Relaxed crystal structures

CaMn2Ge2 (I4/mmm), relaxed in PBE:
{"group": "I4/mmm", "cell": {"a": 4.108, "c": 10.754}, "sites": [["Ca", "2a", 0, 0, 0], ["Mn", "4d", 0, 0.5, 0.25], ["Ge", "4e", 0, 0, 0.3793]]}

NaMn2As2 (I4/mmm), relaxed in r2SCAN:
{"group": "I4/mmm", "cell": {"a": 4.161, "c": 11.493}, "sites": [["Na", "2a", 0, 0, 0], ["Mn", "4d", 0, 0.5, 0.25], ["As", "4e", 0, 0, 0.3701]]}

LiMn2As2 (I4/mmm), relaxed in r2SCAN:
{"group": "I4/mmm", "cell": {"a": 4.087, "c": 11.211}, "sites": [["Li", "2a", 0, 0, 0], ["Mn", "4d", 0, 0.5, 0.25], ["As", "4e", 0, 0, 0.3759]]}

LaMn2As2 (I4/mmm), relaxed in PBE:
{"group": "I4/mmm", "cell": {"a": 3.962, "c": 12.481}, "sites": [["La", "2a", 0, 0, 0], ["Mn", "4d", 0, 0.5, 0.25], ["As", "4e", 0, 0, 0.3696]]}

AcMn2As2 (I4/mmm), relaxed in r2SCAN:
{"group": "I4/mmm", "cell": {"a": 4.061, "c": 13.117}, "sites": [["Ac", "2a", 0, 0, 0], ["Mn", "4d", 0, 0.5, 0.25], ["As", "4e", 0, 0, 0.3668]]}
